Relaxed structures from a DFT study of an O vacancy holding one H in amorphous In-Ga-Zn oxide (In:Ga:Zn = 1:2:1)

They can include metastable forms and reference structures, such as a clean host or a free molecule. Learned potentials proposed many of the starting structures, and made any amorphous part.

A periodic cell (Ga36HIn18O98Zn18, charge +1), relaxed in r2SCAN:
171
Lattice="12.8631 0 0 0 12.8631 0 0 0 12.8631" pbc="T T T"
O 5.287 12.385 0.134
In 4.054 1.22 0.195
O 9.867 5.156 0.32
Ga 1.956 5.945 0.343
In 3.147 9.629 0.414
O 7.193 9.905 0.428
O 3.62 5.122 0.513
O 12.511 9.858 0.539
Zn 0.368 2.041 0.557
O 6.808 4.976 0.588
O 11.992 7.205 0.56
O 2.049 7.78 0.552
O 8.24 7.381 0.686
O 2.256 2.259 0.902
Ga 10.331 2.743 0.902
O 11.987 3.73 0.858
O 4.888 2.808 1.318
Ga 6.746 3.188 1.274
In 6.295 8.276 1.298
Ga 0.452 8.38 1.276
O 11.534 1.328 1.435
O 8.595 2.63 1.631
Ga 3.123 3.705 1.678
In 10.216 6.859 1.697
O 9.569 12.005 1.727
Ga 5.039 11.627 1.795
O 1.507 4.954 1.881
O 4.78 9.757 1.931
H 12.169 10.597 1.906
Ga 1.701 12.126 1.974
O 3.525 12.784 1.973
O 2.055 10.288 2.072
Ga 12.683 4.449 2.447
Ga 11.156 12.711 2.408
O 10.172 8.693 2.736
O 12.009 11.008 2.824
O 6.208 12.309 2.97
O 11.559 5.743 3.12
O 6.234 7.271 3.096
O 0.33 8.312 3.078
O 8.925 6.248 3.237
In 8.153 11.678 3.248
O 6.69 3.635 3.303
Zn 2.993 1.285 3.401
Zn 7.098 5.569 3.439
O 1.348 0.297 3.47
O 3.239 3.298 3.518
Zn 8.425 2.406 3.595
Ga 11.625 9.266 3.636
Zn 8.581 8.22 3.741
Zn 2.052 9.255 3.712
O 0.095 3.267 3.847
O 7.29 9.745 3.827
O 11.119 0.577 4.087
O 3.417 7.951 4.086
In 5.239 8.954 4.113
O 10.053 3.34 4.189
O 8.31 0.671 4.352
Ga 9.963 5.194 4.4
Ga 11.552 2.323 4.591
In 5.082 3.259 4.617
Zn 12.703 6.704 4.593
Zn 1.765 3.982 4.707
Zn 5.318 12.296 4.701
O 9.498 10.958 4.832
O 4.353 1.154 4.877
O 4.279 10.683 4.936
Zn 0.901 12.227 4.995
O 1.523 5.857 5.104
O 11.979 8.501 5.256
O 1.593 10.308 5.256
O 8.191 5.156 5.368
O 4.474 5.338 5.442
Ga 3.147 6.689 5.353
Ga 10.611 12.256 5.448
O 11.105 5.762 5.732
O 8.957 8.219 5.758
In 7.838 10.027 5.916
O 6.205 8.299 6.021
O 6.752 11.919 6.019
O 12.26 11.822 6.083
Ga 7.975 0.588 6.185
O 2.061 2.667 6.17
O 11.913 1.998 6.379
O 7.2 2.321 6.359
Ga 3.039 10.818 6.389
Ga 3.383 1.386 6.503
In 7.608 6.776 6.526
Zn 0.102 9.908 6.471
O 2.294 12.654 6.536
Zn 10.682 7.939 6.618
O 4.7 3.014 6.732
O 9.781 0.304 6.847
Zn 8.143 3.903 6.856
O 3.397 7.64 7.013
Ga 0.582 2.7 7.217
Ga 4.75 4.829 7.209
Ga 11.144 5.034 7.432
O 6.521 5.194 7.649
In 5.144 8.74 7.733
O 11.685 9.279 7.733
O 4.453 10.671 7.677
Ga 11.507 0.732 7.84
Ga 5.988 1.927 7.795
O 12.781 4.281 7.81
O 4.498 0.692 7.907
O 1.651 10.447 7.881
O 7.2 0.414 8.046
O 9.675 4.049 7.983
O 7.175 10.133 7.956
Ga 6.035 11.744 7.959
Ga 1.178 12.332 8.138
O 10.989 6.707 8.214
O 0.567 1.285 8.375
O 8.303 7.034 8.453
O 3.688 5.326 8.6
Ga 2.786 6.951 8.631
O 12.219 12.043 8.732
O 1.045 6.641 8.96
Zn 12.46 7.863 9.014
Zn 8.872 0.37 9.08
Ga 11.24 10.492 9.082
O 9.551 11.453 9.19
O 10.627 1.4 9.338
O 5.639 2.88 9.3
Ga 8.41 10.021 9.342
O 5.593 7.619 9.416
In 6.905 6.008 9.632
Ga 9.761 7.204 9.614
O 2.329 12.392 9.634
Ga 4.088 0.144 9.731
O 2.103 3.269 9.744
O 9.93 9.048 9.672
In 0.679 4.736 9.767
O 5.59 11.973 9.844
Zn 3.923 3.736 9.888
O 3.122 8.319 9.897
In 9.823 3.298 9.968
In 1.929 10.108 9.952
O 8.117 1.909 10.159
O 12.644 9.591 10.189
Zn 1.677 1.519 10.402
O 11.62 4.163 10.502
Ga 6.719 3.184 10.748
O 7.308 9.611 10.71
O 8.099 4.517 10.769
O 11.229 7.032 10.819
O 5.423 4.745 10.936
Ga 4.752 8.282 10.894
Zn 11.385 0.838 11.046
O 3.723 1.415 11.015
O 8.349 7.054 11.064
O 0.34 1.063 11.691
In 6.311 11.163 11.713
O 0.959 5.43 11.794
In 11.55 8.841 11.831
O 4.57 9.842 11.763
Ga 8.302 1.287 11.943
O 1.937 10.67 11.903
O 9.982 2.11 12.044
O 11.22 11.997 11.976
O 8.234 12.342 11.989
Ga 8.216 8.733 12.138
In 11.735 5.408 12.167
O 6.804 2.283 12.406
O 5.303 7.304 12.431
O 9.771 9.649 12.449
Ga 8.289 5.73 12.452
Ga 5.219 5.468 12.61
In 0.372 11.864 12.644
Ga 9.658 11.447 12.791

A periodic cell (Ga36HIn18O98Zn18, charge +1), relaxed in HSE06:
171
Lattice="12.8631 0 0 0 12.8631 0 0 0 12.8631" pbc="T T T"
O 5.302 12.386 0.131
In 4.062 1.211 0.195
O 9.862 5.202 0.311
Ga 1.944 5.937 0.342
In 3.132 9.624 0.404
O 7.17 9.894 0.413
O 3.607 5.111 0.496
O 2.043 7.771 0.547
O 12.515 9.847 0.529
Zn 0.368 2.022 0.565
O 6.8 4.982 0.572
O 11.97 7.209 0.562
O 8.226 7.392 0.683
O 2.264 2.244 0.903
Ga 10.328 2.71 0.916
O 11.957 3.722 0.868
O 4.893 2.804 1.302
Ga 6.747 3.201 1.266
In 6.278 8.275 1.282
Ga 0.443 8.366 1.262
O 11.528 1.312 1.447
O 8.592 2.655 1.645
Ga 3.119 3.696 1.662
In 10.203 6.86 1.703
O 9.556 11.996 1.745
Ga 5.047 11.616 1.782
O 1.493 4.936 1.867
O 4.776 9.756 1.915
H 12.164 10.597 1.889
Ga 1.713 12.123 1.96
O 3.536 12.777 1.954
O 2.07 10.291 2.06
Ga 12.667 4.443 2.443
Ga 11.145 12.699 2.418
O 10.197 8.686 2.74
O 12.002 11 2.803
O 6.208 12.287 2.967
O 11.553 5.739 3.12
O 6.203 7.279 3.07
O 0.349 8.312 3.062
O 6.666 3.656 3.309
O 8.927 6.267 3.255
In 8.147 11.699 3.272
Zn 3.003 1.274 3.384
Zn 7.095 5.595 3.439
O 1.362 0.281 3.459
O 3.235 3.296 3.501
Zn 8.412 2.426 3.608
Ga 11.659 9.256 3.62
Zn 2.075 9.25 3.697
O 0.077 3.268 3.847
Zn 8.62 8.25 3.765
O 7.295 9.745 3.843
O 11.096 0.581 4.089
O 3.438 7.954 4.104
In 5.253 8.953 4.11
O 10.046 3.349 4.215
O 8.281 0.69 4.363
Ga 9.961 5.203 4.411
Ga 11.54 2.321 4.598
In 5.055 3.274 4.602
Zn 12.701 6.69 4.598
Zn 1.758 3.97 4.697
Zn 5.328 12.3 4.701
O 4.35 1.163 4.87
O 4.303 10.677 4.938
O 9.459 10.991 4.853
Zn 0.925 12.198 4.982
O 1.531 5.851 5.093
O 11.989 8.493 5.241
Ga 3.15 6.682 5.349
O 1.628 10.29 5.257
O 8.196 5.183 5.384
O 4.465 5.328 5.438
Ga 10.612 12.256 5.456
O 11.109 5.757 5.74
O 8.96 8.241 5.783
In 7.826 10.036 5.92
O 6.207 8.292 6.032
O 12.257 11.758 6.008
O 6.754 11.929 6.03
Ga 7.98 0.589 6.198
O 2.071 2.674 6.183
O 11.931 1.978 6.377
O 7.234 2.315 6.418
Ga 3.057 10.819 6.384
Ga 3.392 1.388 6.497
In 7.62 6.794 6.539
Zn 0.121 9.897 6.46
O 2.305 12.651 6.531
Zn 10.699 7.945 6.621
O 4.727 3.014 6.713
O 9.792 0.309 6.854
Zn 8.144 3.925 6.867
O 3.393 7.618 7.018
Ga 0.588 2.696 7.218
Ga 4.761 4.824 7.2
Ga 11.149 5.035 7.441
O 6.516 5.216 7.651
In 5.125 8.721 7.722
O 11.724 9.255 7.738
O 4.472 10.654 7.664
Ga 5.994 1.919 7.809
O 12.776 4.264 7.827
O 4.488 0.71 7.914
Ga 11.513 0.752 7.859
O 1.671 10.451 7.884
O 9.691 4.042 7.985
O 7.201 10.142 7.953
Ga 6.049 11.725 7.97
O 7.195 0.396 8.067
Ga 1.194 12.335 8.13
O 10.98 6.701 8.221
O 0.577 1.286 8.376
O 8.304 7.01 8.461
O 3.695 5.321 8.587
Ga 2.775 6.933 8.631
O 12.226 12.035 8.659
O 1.042 6.618 8.98
Zn 12.45 7.841 9.042
Zn 8.887 0.373 9.068
Ga 11.256 10.486 9.056
O 9.581 11.457 9.197
O 5.641 2.88 9.307
Ga 8.426 10.042 9.343
O 10.639 1.405 9.356
O 5.591 7.64 9.416
In 6.895 6.024 9.632
Ga 9.754 7.213 9.615
O 9.931 9.05 9.638
O 2.328 12.386 9.63
Ga 4.084 0.134 9.728
O 2.1 3.284 9.796
In 0.664 4.722 9.786
O 5.574 11.955 9.842
Zn 3.926 3.75 9.878
O 3.106 8.31 9.891
In 1.915 10.101 9.944
In 9.822 3.304 9.962
O 8.129 1.925 10.154
O 12.632 9.606 10.194
Zn 1.689 1.513 10.418
O 11.598 4.185 10.509
Ga 6.73 3.204 10.742
O 7.328 9.64 10.708
O 8.101 4.535 10.756
O 11.224 7.058 10.821
O 5.432 4.764 10.928
Ga 4.728 8.278 10.891
O 3.722 1.384 11.027
Zn 11.374 0.849 11.085
O 8.337 7.069 11.063
O 0.34 1.056 11.697
In 6.298 11.155 11.709
O 0.928 5.434 11.805
In 11.538 8.858 11.831
O 4.558 9.832 11.766
Ga 8.293 1.29 11.929
O 1.925 10.652 11.887
O 11.219 12.006 12.014
O 8.229 12.35 11.997
O 9.97 2.103 12.058
Ga 8.208 8.744 12.137
In 11.716 5.423 12.169
O 6.818 2.304 12.396
Ga 8.281 5.751 12.447
O 5.28 7.302 12.426
O 9.763 9.661 12.437
Ga 5.208 5.47 12.602
In 0.377 11.855 12.643
Ga 9.648 11.455 12.801
